Relaxed structures: I4/mmm VNi3(112) on C2/c Pd5B2(201)

4 cells of VNi3(112) on 2 of Pd5B2(201), with [1-10] along [010]; the film is strained by +3.3% and +0.7% in the plane and −1.1% along its normal. The learned potential PET-MAD placed the film on the substrate, for up to three pairs of terminations. DFT then relaxed up to 6 Å on each side of the interface, with the rest of the substrate held and the rest of the film rigid, and the same atoms of each slab alone.

The interface (24 B, 72 Ni, 60 Pd and 24 V atoms), relaxed in r2SCAN+rVV10:
180
Lattice="4.9627 0 0 0 17.8656 0 0 0 35.84" pbc="T T F"
Pd 4.454 3.901 6.821
Pd 1.973 12.834 6.821
Pd 1.973 5.43 7.127
Pd 4.455 14.362 7.127
Pd 4.416 6.899 7.214
Pd 1.935 15.832 7.214
Pd 2.735 1.619 7.254
Pd 0.253 10.552 7.254
B 1.393 0.018 7.412
B 3.874 8.95 7.412
B 1.347 3.489 7.542
B 3.828 12.422 7.542
Pd 1.942 8.304 7.559
Pd 4.423 17.237 7.559
Pd 0.381 1.811 8.474
Pd 2.862 10.744 8.474
B 1.025 6.699 8.627
B 3.506 15.632 8.627
Pd 2.751 3.595 9.124
Pd 0.27 12.528 9.124
Pd 0.263 4.857 9.21
Pd 2.744 13.789 9.21
Pd 4.721 8.615 9.265
Pd 2.239 17.548 9.265
B 3.449 1.606 9.363
B 0.968 10.538 9.363
Pd 2.863 6.458 9.697
Pd 0.382 15.39 9.697
Pd 4.561 0.105 10.575
Pd 2.08 9.038 10.575
B 3.943 4.967 10.918
B 1.462 13.9 10.918
Pd 2.15 1.658 11.077
Pd 4.62 2.922 11.115
Pd 0.358 6.715 11.139
Pd 4.631 10.591 11.077
Pd 2.138 11.855 11.115
Pd 2.84 15.648 11.139
B 3.971 8.559 11.359
B 1.489 17.492 11.359
Pd 2.024 4.496 11.659
Pd 4.505 13.429 11.659
Pd 2.942 7.049 12.484
Pd 0.45 15.994 12.495
B 3.47 11.934 12.848
B 0.954 3.015 12.86
Pd 4.581 4.751 13.048
Pd 0.391 8.689 12.999
Pd 2.112 13.692 13.04
Pd 2.837 17.618 13.012
Pd 0.34 1.024 13.13
Pd 2.857 9.941 13.108
B 1.017 6.645 13.23
B 3.473 15.577 13.24
Pd 2.877 2.576 13.634
Pd 0.443 11.512 13.634
Pd 4.482 14.046 14.447
Pd 1.99 5.112 14.472
B 3.884 1.06 14.792
Pd 4.607 6.72 14.814
B 1.484 9.999 14.795
Pd 2.079 15.628 14.832
Pd 2.204 8.017 14.996
Pd 2.818 11.847 15.038
Pd 4.63 16.939 15.01
Pd 0.232 2.929 15.083
B 3.889 4.741 15.28
B 1.43 13.646 15.26
Pd 1.949 0.685 15.563
Pd 4.516 9.61 15.557
Pd 0.467 12.133 16.599
Pd 2.806 3.238 16.701
Pd 4.505 1.017 16.926
Pd 0.397 4.888 16.873
Pd 2.876 6.129 16.901
Pd 2.175 9.939 16.94
Pd 2.842 13.73 16.918
Pd 0.301 15.025 16.909
B 3.45 8.179 17.016
B 0.725 17.083 17.014
Pd 0.551 7.655 17.132
Pd 2.873 16.545 17.148
B 0.687 2.852 17.364
B 3.495 11.706 17.382
Ni 4.474 12.866 18.922
Ni 4.651 17.245 18.944
Ni 0.85 1.73 19.023
Ni 4.456 3.875 18.983
V 2.029 3.989 19.05
Ni 0.718 10.617 19.029
Ni 3.284 1.669 19.074
Ni 0.837 6.117 19.125
V 1.968 8.385 19.097
Ni 4.309 8.434 19.089
Ni 3.206 10.695 19.083
V 1.942 12.821 19.084
Ni 0.837 15.033 19.233
Ni 3.308 15.033 19.154
V 2.033 17.402 19.166
Ni 3.35 6.146 19.255
V 4.505 0.872 20.984
Ni 0.788 3.138 21.03
Ni 3.25 3.151 21.037
V 4.474 9.832 21.024
Ni 1.969 9.856 21.034
Ni 0.754 12.074 21.038
V 4.522 14.27 21.042
Ni 3.287 16.562 21.049
Ni 2.027 0.946 21.072
V 4.516 5.303 21.052
Ni 2.008 5.384 21.09
Ni 0.721 7.612 21.05
Ni 3.197 7.634 21.112
Ni 3.245 12.087 21.053
Ni 2.06 14.301 21.098
Ni 0.809 16.555 21.092
Ni 3.263 0.111 23.049
Ni 4.493 2.329 23.033
Ni 0.771 0.118 23.057
V 2.012 2.352 23.079
Ni 0.77 4.56 23.065
Ni 3.256 4.569 23.061
V 1.992 6.816 23.087
Ni 4.478 6.796 23.064
Ni 0.757 9.04 23.053
Ni 3.242 9.063 23.06
V 2.016 11.278 23.066
Ni 4.497 11.274 23.056
Ni 0.781 13.497 23.061
Ni 3.268 13.498 23.07
V 2.023 15.744 23.086
Ni 4.5 15.725 23.06
V 4.493 3.761 25.032
V 4.493 8.228 25.032
V 4.493 12.694 25.032
V 4.493 17.161 25.032
Ni 0.775 1.534 25.058
Ni 3.251 1.534 25.058
Ni 2.014 3.773 25.053
Ni 0.775 6 25.058
Ni 3.251 6 25.058
Ni 2.014 8.24 25.053
Ni 0.775 10.466 25.058
Ni 3.251 10.467 25.058
Ni 2.014 12.706 25.053
Ni 0.775 14.933 25.058
Ni 3.251 14.933 25.058
Ni 2.014 17.173 25.053
Ni 0.763 2.966 27.035
Ni 3.261 2.965 27.036
Ni 0.763 7.432 27.035
Ni 3.261 7.431 27.036
Ni 0.763 11.898 27.035
Ni 3.261 11.898 27.036
Ni 0.763 16.365 27.035
Ni 3.261 16.364 27.036
Ni 4.493 0.728 27.052
V 2.011 0.755 27.098
V 2.011 5.221 27.098
Ni 4.493 5.195 27.052
V 2.011 9.688 27.098
Ni 4.493 9.661 27.052
Ni 4.493 14.127 27.052
V 2.011 14.154 27.098
V 4.493 2.154 28.932
V 4.493 6.62 28.932
V 4.493 11.087 28.932
V 4.493 15.553 28.932
Ni 2.013 2.172 29.036
Ni 0.792 4.423 29.007
Ni 3.233 4.423 29.008
Ni 2.013 6.638 29.036
Ni 0.792 8.89 29.007
Ni 3.233 8.889 29.008
Ni 2.013 11.105 29.036
Ni 0.792 13.356 29.007
Ni 3.233 13.355 29.008
Ni 2.013 15.571 29.036
Ni 0.792 17.823 29.007
Ni 3.233 17.822 29.008

The strained slab of I4/mmm VNi3(112) alone (72 Ni and 24 V atoms), relaxed in r2SCAN+rVV10:
96
Lattice="4.9627 0 0 0 17.8656 0 0 0 23.04" pbc="T T F"
Ni 4.474 3.927 6.51
Ni 4.474 8.393 6.51
Ni 4.474 12.859 6.51
Ni 4.474 17.326 6.51
Ni 0.714 1.647 6.567
Ni 3.272 1.647 6.567
V 1.993 3.918 6.65
Ni 0.714 6.114 6.566
Ni 3.273 6.114 6.567
V 1.994 8.384 6.65
Ni 0.714 10.58 6.567
Ni 3.273 10.58 6.567
V 1.993 12.851 6.65
Ni 0.714 15.046 6.567
Ni 3.273 15.046 6.567
V 1.993 17.317 6.65
V 4.475 0.846 8.459
Ni 1.993 0.89 8.512
Ni 0.754 3.122 8.534
Ni 3.233 3.122 8.534
V 4.475 5.313 8.459
Ni 1.993 5.356 8.512
Ni 0.754 7.588 8.534
Ni 3.233 7.588 8.535
Ni 1.993 9.823 8.512
V 4.475 9.779 8.459
Ni 0.754 12.054 8.534
Ni 3.233 12.054 8.534
V 4.475 14.245 8.459
Ni 1.993 14.289 8.512
Ni 0.754 16.521 8.534
Ni 3.233 16.521 8.534
Ni 0.748 0.086 10.518
Ni 3.239 0.086 10.518
V 1.993 2.325 10.547
Ni 4.475 2.305 10.524
Ni 0.748 4.552 10.518
Ni 3.239 4.553 10.518
V 1.993 6.791 10.547
Ni 4.475 6.772 10.524
Ni 0.748 9.018 10.518
Ni 3.239 9.019 10.518
Ni 4.475 11.238 10.524
V 1.993 11.257 10.547
Ni 0.748 13.485 10.518
Ni 3.239 13.485 10.518
V 1.993 15.724 10.547
Ni 4.475 15.704 10.524
Ni 0.756 1.504 12.517
Ni 3.232 1.505 12.518
Ni 1.994 3.744 12.513
V 4.474 3.732 12.491
Ni 0.756 5.971 12.517
Ni 3.232 5.971 12.518
Ni 1.994 8.211 12.513
V 4.474 8.198 12.491
Ni 0.756 10.437 12.517
Ni 3.232 10.438 12.518
Ni 1.994 12.677 12.513
V 4.474 12.665 12.491
Ni 0.756 14.903 12.517
Ni 3.232 14.904 12.518
Ni 1.994 17.143 12.513
V 4.474 17.131 12.491
Ni 4.474 0.699 14.512
Ni 0.744 2.936 14.495
Ni 3.242 2.935 14.495
Ni 4.474 5.165 14.512
Ni 0.744 7.403 14.495
Ni 3.242 7.402 14.495
Ni 4.474 9.632 14.512
Ni 0.744 11.869 14.495
Ni 3.242 11.868 14.495
Ni 4.474 14.098 14.512
Ni 0.744 16.335 14.495
Ni 3.242 16.335 14.495
V 1.992 0.726 14.558
V 1.992 5.192 14.558
V 1.992 9.659 14.558
V 1.992 14.125 14.558
V 4.474 2.125 16.391
V 4.474 6.591 16.391
V 4.474 11.057 16.391
V 4.474 15.524 16.391
Ni 1.994 2.143 16.496
Ni 0.772 4.394 16.467
Ni 3.214 4.393 16.468
Ni 1.994 6.609 16.496
Ni 0.772 8.86 16.467
Ni 3.214 8.86 16.468
Ni 1.994 11.075 16.496
Ni 0.772 13.327 16.467
Ni 3.214 13.326 16.468
Ni 1.994 15.542 16.496
Ni 0.772 17.793 16.467
Ni 3.214 17.793 16.468

The interface (24 B, 72 Ni, 60 Pd and 24 V atoms), relaxed in r2SCAN+rVV10:
180
Lattice="4.9627 0 0 0 17.8656 0 0 0 35.84" pbc="T T F"
Pd 0.636 1.421 6.587
Pd 3.118 10.354 6.587
Pd 4.557 3.898 7.326
Pd 2.076 12.831 7.326
Pd 2.058 5.337 7.619
Pd 4.542 6.84 7.649
Pd 4.539 14.269 7.619
Pd 2.061 15.773 7.649
B 4.083 8.913 7.685
B 1.602 17.846 7.685
Pd 3.016 1.601 7.841
B 1.505 3.303 7.828
Pd 0.534 10.534 7.841
B 3.986 12.235 7.828
Pd 2.119 8.251 8.152
Pd 4.6 17.184 8.152
B 1.092 6.657 9.093
B 3.573 15.59 9.093
Pd 0.543 1.929 9.23
Pd 3.025 10.862 9.23
Pd 2.808 3.604 9.64
Pd 0.327 12.537 9.64
Pd 0.317 4.856 9.747
Pd 4.739 8.575 9.7
Pd 2.798 13.789 9.747
Pd 2.258 17.508 9.7
B 3.532 1.618 9.947
B 1.051 10.55 9.947
Pd 2.889 6.439 10.231
Pd 0.408 15.372 10.231
Pd 4.544 0.064 11.118
Pd 2.063 8.997 11.118
B 3.958 4.949 11.422
B 1.477 13.882 11.422
Pd 2.141 1.623 11.582
Pd 4.622 10.555 11.582
Pd 4.604 2.917 11.672
Pd 0.362 6.723 11.672
Pd 2.123 11.85 11.672
Pd 2.843 15.656 11.672
B 3.998 8.521 11.819
B 1.517 17.453 11.819
Pd 2.022 4.487 12.171
Pd 4.504 13.42 12.171
Pd 2.954 7.021 13.008
Pd 0.462 15.953 13
B 1.037 2.935 13.304
B 3.509 11.865 13.313
Pd 0.351 0.928 13.549
Pd 4.619 4.823 13.604
Pd 0.333 8.625 13.629
Pd 2.837 9.857 13.568
Pd 2.148 13.774 13.613
Pd 2.805 17.546 13.646
B 1.021 6.629 13.801
B 3.503 15.565 13.827
Pd 2.956 2.509 14.13
Pd 0.471 11.435 14.12
Pd 2.057 5.081 14.92
Pd 4.561 14.015 14.915
B 3.935 0.945 15.194
B 1.409 9.857 15.187
Pd 0.419 2.833 15.399
Pd 2.892 11.781 15.395
Pd 2.326 7.971 15.505
Pd 4.829 16.917 15.507
Pd 4.835 6.717 15.614
B 3.969 4.776 15.704
B 1.535 13.689 15.715
Pd 2.357 15.657 15.68
Pd 2.163 0.586 16.399
Pd 4.598 9.48 16.422
Pd 3.053 3.212 16.898
Pd 0.515 12.126 16.88
Pd 4.661 1.016 17.31
Pd 0.469 4.605 17.345
Pd 2.815 6.05 17.333
Pd 2.121 9.951 17.27
Pd 2.889 13.5 17.358
Pd 0.289 14.939 17.352
B 0.982 16.96 17.496
B 3.431 8.061 17.611
B 1.179 2.527 17.661
B 3.685 11.367 17.749
Ni 2.358 16.332 19.005
Ni 4.832 7.421 19.084
Ni 3.746 9.667 19.136
Ni 4.863 16.516 19.245
V 1.227 0.677 19.332
Ni 4.86 2.891 19.252
Ni 2.358 2.977 19.301
Ni 2.382 7.549 19.29
Ni 2.382 11.817 19.266
Ni 4.845 11.897 19.343
Ni 3.524 0.737 19.408
Ni 3.73 5.093 19.369
V 1.089 9.637 19.449
V 1.274 13.996 19.389
V 1.29 5.307 19.48
Ni 3.822 14.28 19.457
V 3.657 6.58 21.211
Ni 1.169 15.562 21.177
V 3.634 2.129 21.291
Ni 1.151 2.151 21.271
Ni 2.436 4.361 21.335
Ni 4.937 4.358 21.322
Ni 1.141 6.688 21.282
Ni 4.859 8.842 21.278
Ni 2.405 8.887 21.299
Ni 1.193 11.106 21.296
V 3.668 11.061 21.282
Ni 2.472 13.292 21.307
V 3.634 15.6 21.284
Ni 2.389 17.734 21.311
Ni 4.889 17.798 21.313
Ni 4.953 13.305 21.351
Ni 2.412 1.355 23.286
Ni 4.893 1.362 23.295
V 1.187 3.585 23.331
Ni 3.67 3.579 23.313
Ni 2.422 5.833 23.279
Ni 4.894 5.83 23.279
Ni 3.655 8.04 23.287
V 1.181 8.073 23.328
Ni 2.427 10.292 23.297
Ni 4.901 10.282 23.283
V 1.189 12.529 23.335
Ni 3.671 12.505 23.307
Ni 2.413 14.762 23.27
Ni 4.89 14.778 23.276
V 1.162 16.979 23.311
Ni 3.654 16.994 23.308
V 3.657 0.54 25.267
Ni 1.177 0.553 25.288
Ni 2.415 2.78 25.293
Ni 4.902 2.779 25.293
Ni 1.177 5.019 25.288
V 3.657 5.007 25.267
Ni 2.415 7.246 25.293
Ni 4.902 7.245 25.293
Ni 1.177 9.485 25.288
V 3.657 9.473 25.267
Ni 2.415 11.712 25.293
Ni 4.902 11.712 25.293
V 3.657 13.94 25.267
Ni 1.177 13.952 25.288
Ni 2.415 16.179 25.293
Ni 4.902 16.178 25.293
V 1.175 2.001 27.333
Ni 3.657 1.974 27.288
Ni 2.425 4.21 27.271
Ni 4.889 4.211 27.27
Ni 3.657 6.44 27.288
V 1.175 6.467 27.333
Ni 2.425 8.677 27.271
Ni 4.889 8.678 27.27
V 1.175 10.933 27.333
Ni 3.657 10.906 27.288
Ni 2.425 13.143 27.271
Ni 4.889 13.144 27.27
V 1.175 15.4 27.333
Ni 3.657 15.373 27.288
Ni 2.425 17.609 27.271
Ni 4.889 17.61 27.27
Ni 2.397 1.202 29.243
Ni 4.918 1.202 29.242
V 3.657 3.4 29.167
Ni 2.397 5.668 29.243
Ni 4.918 5.669 29.242
V 3.657 7.866 29.167
Ni 2.397 10.135 29.243
Ni 4.918 10.135 29.242
V 3.657 12.332 29.167
Ni 2.397 14.601 29.243
Ni 4.918 14.602 29.242
V 3.657 16.799 29.167
Ni 1.177 3.417 29.271
Ni 1.177 7.884 29.271
Ni 1.177 12.35 29.271
Ni 1.177 16.817 29.271

The interface (24 B, 72 Ni, 60 Pd and 24 V atoms), relaxed in r2SCAN+rVV10:
180
Lattice="4.9627 0 0 0 17.8656 0 0 0 35.84" pbc="T T F"
Pd 4.405 7.062 6.848
Pd 1.923 15.995 6.848
Pd 2.034 5.455 6.871
Pd 4.515 14.388 6.871
Pd 2.68 1.705 6.968
Pd 0.199 10.638 6.968
B 1.327 0.14 7.101
B 3.809 9.072 7.101
B 1.357 3.557 7.343
Pd 1.902 8.361 7.268
B 3.838 12.49 7.343
Pd 4.383 17.294 7.268
Pd 0.286 1.93 8.051
Pd 2.767 10.863 8.051
B 0.98 6.704 8.279
B 3.461 15.636 8.279
Pd 0.097 4.841 8.62
Pd 2.578 13.774 8.62
Pd 2.662 3.622 8.902
Pd 0.181 12.555 8.902
Pd 4.668 8.677 8.954
Pd 2.187 17.61 8.954
B 3.429 1.648 9.078
B 0.948 10.581 9.078
Pd 2.827 6.491 9.366
Pd 0.346 15.424 9.366
Pd 4.55 0.132 10.208
Pd 2.068 9.065 10.208
B 3.936 4.969 10.521
B 1.454 13.902 10.521
Pd 4.677 2.969 10.718
Pd 0.334 6.676 10.725
Pd 2.196 11.901 10.718
Pd 2.816 15.608 10.725
Pd 2.177 1.673 10.792
Pd 4.658 10.606 10.792
B 3.944 8.581 11.037
B 1.463 17.513 11.037
Pd 2.037 4.535 11.371
Pd 4.518 13.468 11.371
Pd 2.935 7.072 12.182
Pd 0.45 16.01 12.165
Pd 2.9 17.568 12.54
B 1.007 3.017 12.555
Pd 0.42 8.618 12.583
B 3.441 11.96 12.55
Pd 0.328 1.049 12.749
Pd 4.652 4.786 12.718
Pd 2.779 9.983 12.736
Pd 2.136 13.735 12.694
B 0.998 6.601 12.902
B 3.468 15.564 12.907
Pd 2.961 2.651 13.298
Pd 0.42 11.59 13.327
Pd 2.084 5.17 14.24
Pd 4.495 14.155 14.228
B 1.349 9.971 14.353
B 3.968 1.123 14.459
Pd 4.554 6.724 14.545
Pd 2.04 15.653 14.537
Pd 2.778 11.916 14.737
Pd 4.516 16.981 14.668
Pd 0.341 2.935 14.785
Pd 2.045 8.022 14.764
B 1.517 13.655 14.846
Pd 2.003 0.58 14.871
B 4.087 4.733 14.884
Pd 4.332 9.507 14.893
Pd 1.545 10.101 16.514
Pd 0.488 12.74 16.487
Pd 4.192 1.037 16.645
Pd 3.152 3.776 16.555
Pd 0.526 5.072 16.613
Pd 2.894 13.977 16.608
Pd 0.161 15.457 16.79
Pd 2.741 6.452 16.879
Pd 0.091 7.871 16.967
B 3.048 8.579 16.954
Pd 2.592 16.747 16.959
Pd 1.641 1.757 17.115
Pd 3.944 10.685 17.189
B 0.098 3.224 17.497
B 2.247 12.141 17.471
B 0.702 17.417 17.568
Ni 2.37 9.143 18.89
Ni 1.065 11.38 18.916
V 3.393 2.442 19.003
Ni 2.214 4.67 18.971
Ni 4.665 4.681 18.995
Ni 1.092 6.883 19.012
Ni 2.258 13.6 19.028
Ni 4.751 13.668 18.954
V 3.545 15.78 19.026
Ni 4.667 0.226 19.092
Ni 2.202 0.268 19.094
V 3.62 7.001 19.078
Ni 4.856 9.188 19.128
Ni 1.079 15.935 19.056
Ni 0.848 2.537 19.234
V 3.553 11.542 19.297
Ni 3.483 3.911 20.976
V 1.02 3.957 21.035
Ni 2.314 6.143 21.01
Ni 4.774 6.137 21.012
V 1.069 8.323 20.964
Ni 3.514 8.41 21.004
Ni 2.265 10.584 21.021
V 1.014 12.814 20.961
Ni 2.274 15.091 21.015
Ni 4.757 15.096 21.015
V 0.988 17.319 21.047
Ni 3.459 17.297 21.013
Ni 2.225 1.688 21.055
Ni 4.662 1.654 21.099
Ni 4.772 10.623 21.077
Ni 3.515 12.952 21.081
Ni 1.01 0.893 23.047
Ni 2.262 3.129 23.026
Ni 4.744 3.142 23.026
V 3.518 5.35 23.034
Ni 1.043 5.364 23.038
Ni 2.279 7.586 23.016
Ni 4.761 7.587 23.011
Ni 1.034 9.796 23.035
Ni 2.259 12.05 23.015
Ni 4.755 12.059 23.034
Ni 1.025 14.274 23.011
Ni 2.245 16.519 23.031
Ni 4.731 16.521 23.028
V 3.486 0.882 23.063
V 3.507 9.823 23.061
V 3.506 14.316 23.075
Ni 2.267 0.08 25.028
Ni 4.744 0.081 25.029
V 1.023 2.308 25.002
Ni 3.506 2.32 25.024
Ni 2.267 4.546 25.028
Ni 4.744 4.547 25.029
V 1.023 6.774 25.002
Ni 3.506 6.786 25.024
Ni 2.267 9.013 25.028
Ni 4.744 9.013 25.029
V 1.023 11.241 25.002
Ni 3.506 11.253 25.024
Ni 2.267 13.479 25.028
Ni 4.744 13.48 25.029
V 1.023 15.707 25.002
Ni 3.506 15.719 25.024
Ni 2.255 1.512 27.006
Ni 4.754 1.511 27.006
Ni 1.023 3.741 27.023
Ni 2.255 5.979 27.006
Ni 4.754 5.978 27.006
Ni 1.023 8.207 27.023
Ni 2.255 10.445 27.006
Ni 4.754 10.444 27.006
Ni 1.023 12.674 27.023
Ni 2.255 14.911 27.006
Ni 4.754 14.91 27.006
Ni 1.023 17.14 27.023
V 3.504 3.768 27.069
V 3.504 8.234 27.069
V 3.504 12.701 27.069
V 3.504 17.167 27.069
V 1.023 0.701 28.902
V 1.023 5.167 28.902
V 1.023 9.633 28.902
V 1.023 14.1 28.902
Ni 3.506 0.718 29.007
Ni 2.284 2.97 28.978
Ni 4.726 2.969 28.979
Ni 3.506 5.185 29.007
Ni 2.284 7.436 28.978
Ni 4.726 7.436 28.979
Ni 3.506 9.651 29.007
Ni 2.284 11.903 28.978
Ni 4.726 11.902 28.979
Ni 3.506 14.117 29.007
Ni 2.284 16.369 28.978
Ni 4.726 16.368 28.979
